Relaxed point defects in SrN3C2B5 (Cmcm)

Each is one defect in a periodic cell, named by the atoms that it adds and removes. Nearby atoms may have rearranged, and its site needn't be the most stable one. Unless it was free, the lattice is the bulk crystal's, which may come from another functional.

One N vacancy (B60C24N35Sr12, net moment 1 μB), relaxed in r2SCAN:
131
Lattice="12.9457 0 0 6.4729 -6.7445 -9.6584 -12.9457 13.489 0" pbc="T T T"
Sr 0 4.477 -9.653
Sr 6.473 -6.587 -9.648
N 3.851 -3.783 -7.244
N 9.095 -3.783 -7.244
C 11.64 -3.765 -7.244
C 14.251 -3.765 -7.244
B 5.072 -3.059 -7.244
B 7.874 -3.059 -7.244
B 10.339 -2.994 -7.244
B 12.946 -2.995 -7.244
B 15.552 -2.994 -7.244
C 5.18 -1.557 -7.244
C 7.766 -1.557 -7.244
N 2.591 -1.522 -7.244
N 10.355 -1.522 -7.244
N 12.946 -1.504 -7.244
B 1.324 -0.784 -7.244
B 3.85 -0.768 -7.244
B 6.473 -0.76 -7.244
B 9.095 -0.768 -7.244
B 11.622 -0.784 -7.244
C 1.319 0.737 -7.244
N 3.896 0.715 -7.244
N 6.473 0.73 -7.244
N 9.05 0.715 -7.244
C 11.627 0.737 -7.244
B 0 1.498 -7.244
B 2.64 1.497 -7.244
B 5.156 1.46 -7.244
B 7.789 1.46 -7.244
B 10.306 1.497 -7.244
N -2.6 2.98 -7.244
N 0 2.987 -7.244
N 2.6 2.98 -7.244
C 5.164 2.991 -7.244
C 7.782 2.991 -7.244
B -1.328 3.704 -7.244
B 1.328 3.704 -7.244
B 3.853 3.764 -7.244
B 6.473 3.771 -7.244
B 9.092 3.764 -7.244
C -1.316 5.226 -7.244
C 1.316 5.226 -7.244
N -3.897 5.253 -7.244
N 3.897 5.253 -7.244
N 6.473 5.27 -7.244
B -5.165 6.004 -7.244
B -2.63 5.994 -7.244
B 0 5.988 -7.244
B 2.63 5.994 -7.244
B 5.165 6.004 -7.244
N -2.579 7.469 -7.244
N 0 7.48 -7.244
N 2.579 7.469 -7.244
C -5.171 7.551 -7.244
C 5.171 7.551 -7.244
B -3.82 8.236 -7.244
B -1.316 8.201 -7.244
B 1.316 8.201 -7.244
B 3.82 8.236 -7.244
B -6.473 8.394 -7.244
Sr 6.473 -2.213 -4.809
Sr 12.946 -0.02 -4.819
Sr 6.473 2.318 -4.819
Sr 0 4.477 -4.834
Sr -6.473 6.902 -4.84
Sr 0 8.971 -4.82
B 2.629 -1.511 -2.408
B 5.149 -1.473 -2.397
B 7.797 -1.473 -2.397
B 10.316 -1.511 -2.408
B 12.946 -1.508 -2.395
N 6.473 -0.754 -2.395
C 1.315 -0.746 -2.406
N 3.883 -0.742 -2.409
N 9.062 -0.742 -2.409
C 11.631 -0.746 -2.406
B 3.843 0.736 -2.415
B 6.473 0.736 -2.418
B 9.103 0.736 -2.415
B 1.324 0.775 -2.426
B 11.621 0.775 -2.426
N 0 1.495 -2.441
N 2.59 1.506 -2.422
C 5.159 1.501 -2.418
C 7.787 1.501 -2.418
N 10.356 1.506 -2.422
B -2.63 2.984 -2.427
B 0 2.985 -2.432
B 2.63 2.984 -2.427
B 5.149 3.024 -2.413
B 7.797 3.024 -2.413
C -1.315 3.749 -2.433
C 1.315 3.749 -2.433
N 6.473 3.743 -2.412
N 3.883 3.754 -2.42
N 9.062 3.754 -2.42
B -3.844 5.233 -2.422
B 3.844 5.233 -2.422
B 6.473 5.236 -2.435
B -1.324 5.271 -2.432
B 1.324 5.271 -2.432
C -5.158 5.999 -2.423
N -2.589 6.002 -2.42
N 0 5.99 -2.434
N 2.589 6.002 -2.42
C 5.158 5.999 -2.423
B -5.149 7.52 -2.403
B -2.63 7.48 -2.415
B 0 7.481 -2.411
B 2.63 7.48 -2.415
B 5.149 7.52 -2.403
N -6.473 8.239 -2.388
C -1.314 8.245 -2.411
C 1.314 8.245 -2.411
N -3.883 8.251 -2.407
N 3.883 8.251 -2.407
B -9.103 9.729 -2.403
B -6.473 9.729 -2.397
B -3.843 9.729 -2.403
B -1.324 9.769 -2.417
B 1.324 9.769 -2.417
C -7.787 10.493 -2.396
C -5.158 10.493 -2.396
N -2.589 10.499 -2.409
N 0 10.488 -2.417
N 2.589 10.499 -2.409
Sr 6.473 2.227 -0.009
Sr 0 4.532 -0.021
Sr 6.473 6.724 -0.01
Sr 0 9.062 -0.01
